Relaxed structures: I41/amd ScVO4(110) on P63mc ZnO(11-20)

2 cells of ScVO4(110) on 2 of ZnO(11-20), with [1-1-1] along [1-100]; the film is strained by +4.2% and −4.7% in the plane and −0.1% along its normal. The learned potential PET-MAD placed the film on the substrate, for up to three pairs of terminations. DFT then relaxed up to 6 Å on each side of the interface, with the rest of the substrate held and the rest of the film rigid, and the same atoms of each slab alone.

The interface (120 O, 16 Sc, 16 V and 56 Zn atoms), relaxed in r2SCAN+rVV10:
208
Lattice="0 5.5981 0 -10.4037 0 0 0 0 56" pbc="T T F"
O -7.161 0.98 7.535
O -1.96 0.98 7.535
O -9.762 4.628 7.538
O -4.56 4.628 7.538
Zn -5.339 0.711 7.781
Zn -0.137 0.711 7.781
Zn -7.939 4.895 7.783
Zn -2.737 4.895 7.783
Zn -7.803 1.911 9.106
Zn -2.601 1.911 9.106
Zn -5.202 3.692 9.104
Zn 0 3.692 9.104
O -9.773 1.843 9.157
O -4.571 1.843 9.157
O -7.171 3.761 9.156
O -1.97 3.761 9.156
O -7.186 0.95 10.754
Zn -5.211 0.916 10.787
O -1.984 0.95 10.754
Zn -0.009 0.916 10.787
O -9.786 4.651 10.754
Zn -7.811 4.683 10.789
O -4.584 4.651 10.754
Zn -2.61 4.683 10.789
O -9.776 1.866 12.376
Zn -7.801 1.866 12.376
O -4.574 1.866 12.376
Zn -2.599 1.866 12.376
Zn -10.402 3.732 12.376
O -7.175 3.732 12.376
Zn -5.2 3.732 12.376
O -1.974 3.732 12.376
Zn -10.402 0.933 13.992
O -7.175 0.933 13.992
Zn -5.2 0.933 13.992
O -1.974 0.933 13.992
O -9.776 4.665 13.992
Zn -7.801 4.665 13.992
O -4.574 4.665 13.992
Zn -2.599 4.665 13.992
O -9.776 1.866 15.608
Zn -7.801 1.866 15.608
O -4.574 1.866 15.608
Zn -2.599 1.866 15.608
Zn -10.402 3.732 15.608
O -7.175 3.732 15.608
Zn -5.2 3.732 15.608
O -1.974 3.732 15.608
Zn -10.402 0.933 17.224
O -7.175 0.933 17.224
Zn -5.2 0.933 17.224
O -1.974 0.933 17.224
O -9.776 4.665 17.224
Zn -7.801 4.665 17.224
O -4.574 4.665 17.224
Zn -2.599 4.665 17.224
O -9.776 1.866 18.84
Zn -7.801 1.866 18.84
O -4.574 1.866 18.84
Zn -2.599 1.866 18.84
Zn -10.402 3.732 18.84
O -7.175 3.732 18.84
Zn -5.2 3.732 18.84
O -1.974 3.732 18.84
Zn -10.402 0.933 20.456
O -7.175 0.933 20.456
Zn -5.2 0.933 20.456
O -1.974 0.933 20.456
O -9.776 4.665 20.456
Zn -7.801 4.665 20.456
O -4.574 4.665 20.456
Zn -2.599 4.665 20.456
O -9.776 1.866 22.072
Zn -7.801 1.866 22.072
O -4.574 1.866 22.072
Zn -2.599 1.866 22.072
Zn -10.402 3.732 22.072
O -7.175 3.732 22.072
Zn -5.2 3.732 22.072
O -1.974 3.732 22.072
O -1.955 0.93 23.634
Zn -10.383 0.929 23.675
O -7.17 0.902 23.686
Zn -5.205 0.932 23.71
Zn -7.792 4.625 23.73
O -9.763 4.667 23.682
O -4.577 4.657 23.701
Zn -2.598 4.686 23.658
Zn -2.657 1.953 25.134
O -9.722 1.893 25.241
Zn -10.356 3.745 25.311
Zn -5.242 3.715 25.29
O -1.94 3.765 25.25
Zn -7.755 1.772 25.351
O -4.614 1.84 25.379
O -7.202 3.669 25.362
O -1.978 0.957 26.656
Zn -0.027 0.942 26.796
Zn -2.716 4.771 26.79
O -4.68 4.626 26.934
O -9.646 4.744 26.901
O -7.12 0.805 26.968
Zn -5.145 0.938 27.109
Zn -7.672 4.49 27.111
Zn -2.421 2.152 28.07
O -9.95 2.031 28.307
Zn -0.186 3.935 28.34
O -2.052 3.969 28.368
Zn -7.975 1.615 28.494
Zn -5.133 3.578 28.534
O -4.295 1.841 28.719
O -7.131 3.384 28.715
O -1.585 1.374 29.706
O -7.184 0.001 29.848
O -4.407 4.99 29.851
O -8.729 1.812 30.365
V -0.03 2.076 30.364
O -10.246 3.825 30.452
Sc -3.313 1.1 30.562
Sc -8.101 3.749 30.747
V -5.796 5.393 30.757
O -5.299 1.169 31.633
O -6.141 4.016 31.688
O -0.348 1.492 31.922
O -3.356 2.71 31.903
O -2.427 5.367 32.066
O -8.749 5.286 32.251
O -7.786 2.525 32.496
V -2.945 3.978 32.925
V -8.216 1.04 33.178
Sc -5.655 2.571 33.184
Sc -0.404 5.429 33.154
O -1.545 3.66 33.858
O -4.351 4.221 33.89
O -6.751 0.756 34.015
O -9.512 1.262 34.243
O -4.391 1.418 34.538
O -1.541 0.899 34.558
O -9.624 4.14 34.551
O -6.692 3.663 34.652
Sc -0.378 2.542 35.438
Sc -5.58 5.341 35.438
V -2.978 1.142 35.462
V -8.18 3.941 35.462
O -2.554 2.457 36.422
O -8.608 2.625 36.42
O -7.755 5.256 36.422
O -3.406 5.424 36.42
O -10.354 1.056 36.928
O -6.008 1.227 36.928
O -5.152 3.855 36.928
O -0.806 4.026 36.928
Sc -8.179 1.144 37.912
V -5.579 2.541 37.888
Sc -2.977 3.943 37.912
V -0.377 5.34 37.888
O -4.164 2.306 38.82
O -6.993 2.775 38.822
O -9.366 5.105 38.82
O -1.791 5.574 38.822
O -9.366 2.309 39.314
O -1.791 2.774 39.311
O -4.165 5.108 39.314
O -6.993 5.573 39.311
Sc -2.979 1.143 40.222
V -0.378 2.542 40.246
Sc -8.181 3.942 40.222
V -5.579 5.341 40.246
O -5.154 1.058 41.206
O -0.805 1.225 41.204
O -10.356 3.857 41.206
O -6.007 4.024 41.204
O -7.753 2.456 41.713
O -3.407 2.627 41.713
O -2.551 5.255 41.713
O -8.608 5.426 41.713
V -8.18 1.141 42.672
Sc -5.578 2.544 42.696
V -2.978 3.94 42.672
Sc -0.376 5.343 42.696
O -6.757 0.881 43.591
O -9.6 1.401 43.594
O -1.555 3.68 43.591
O -4.399 4.2 43.594
O -1.567 0.871 44.099
O -4.388 1.409 44.099
O -6.769 3.67 44.099
O -9.59 4.208 44.099
V -2.978 1.141 44.999
V -8.179 3.94 44.999
Sc -0.378 2.545 45.067
Sc -5.58 5.344 45.067
O -2.534 2.478 45.931
O -8.624 2.611 45.942
O -7.736 5.277 45.931
O -3.422 5.41 45.942
O -0.085 1.11 46.587
O -5.883 1.174 46.599
O -5.287 3.909 46.587
O -0.681 3.973 46.599
Sc -8.163 1.144 47.298
Sc -2.961 3.943 47.298
V -5.573 2.546 47.591
V -0.371 5.345 47.591
O -7.064 2.499 48.423
O -4.076 2.6 48.415
O -1.862 5.298 48.423
O -9.277 5.399 48.415

The strained slab of I41/amd ScVO4(110) alone (64 O, 16 Sc and 16 V atoms), relaxed in r2SCAN+rVV10:
96
Lattice="0 5.5981 0 -10.4037 0 0 0 0 32" pbc="T T F"
O -4.258 5.315 6.632
O -1.967 2.29 6.73
O -9.399 2.517 6.653
O -7.227 5.18 6.692
V -0.452 2.477 7.531
V -5.722 5.299 7.503
Sc -3.24 1.104 7.754
Sc -8.383 3.904 7.779
O -5.358 1.132 8.432
O -0.126 3.938 8.427
O -0.479 1.224 8.645
O -5.843 4.006 8.576
O -7.776 2.467 9.132
O -2.551 5.299 9.094
O -3.47 2.597 9.168
O -8.626 5.346 9.232
Sc -5.597 2.531 10.045
V -8.201 1.137 10.095
V -3.004 3.962 10.051
Sc -0.375 5.315 10.055
O -6.769 0.885 10.98
O -1.592 3.673 10.952
O -4.386 4.229 10.994
O -9.569 1.389 11.058
O -1.565 0.883 11.491
O -4.416 1.401 11.497
O -6.764 3.687 11.494
O -9.63 4.178 11.506
V -2.988 1.141 12.411
Sc -0.387 2.542 12.386
V -8.19 3.941 12.411
Sc -5.589 5.341 12.386
O -2.563 2.457 13.37
O -8.617 2.624 13.368
O -7.765 5.256 13.37
O -3.416 5.423 13.368
O -10.364 1.056 13.877
O -6.017 1.226 13.877
O -5.162 3.855 13.877
O -0.815 4.025 13.877
V -5.589 2.54 14.836
V -0.387 5.339 14.836
Sc -8.189 1.143 14.861
Sc -2.987 3.942 14.861
O -4.174 2.306 15.769
O -7.003 2.774 15.771
O -9.376 5.105 15.769
O -1.801 5.574 15.771
O -9.376 2.308 16.262
O -1.801 2.773 16.26
O -4.174 5.107 16.262
O -7.003 5.572 16.26
Sc -2.988 1.142 17.171
V -0.387 2.541 17.195
Sc -8.19 3.941 17.171
V -5.589 5.34 17.195
O -5.164 1.057 18.155
O -0.815 1.225 18.152
O -10.366 3.856 18.155
O -6.016 4.024 18.152
O -7.763 2.455 18.661
O -3.416 2.626 18.661
O -2.561 5.254 18.661
O -8.618 5.425 18.661
V -8.19 1.14 19.621
Sc -5.588 2.543 19.645
V -2.988 3.939 19.621
Sc -0.386 5.342 19.645
O -6.767 0.88 20.539
O -9.61 1.401 20.543
O -1.565 3.679 20.539
O -4.408 4.2 20.543
O -1.577 0.871 21.048
O -4.398 1.408 21.048
O -6.779 3.67 21.048
O -9.6 4.207 21.048
V -2.987 1.14 21.948
V -8.189 3.939 21.948
Sc -0.388 2.544 22.015
Sc -5.59 5.343 22.015
O -2.544 2.477 22.88
O -8.633 2.61 22.891
O -7.745 5.276 22.88
O -3.432 5.409 22.891
O -0.095 1.109 23.536
O -5.893 1.173 23.548
O -5.297 3.908 23.536
O -0.691 3.972 23.548
Sc -8.173 1.143 24.246
Sc -2.971 3.942 24.246
V -5.583 2.545 24.54
V -0.381 5.344 24.54
O -7.073 2.499 25.371
O -4.085 2.599 25.364
O -1.871 5.298 25.371
O -9.287 5.398 25.364
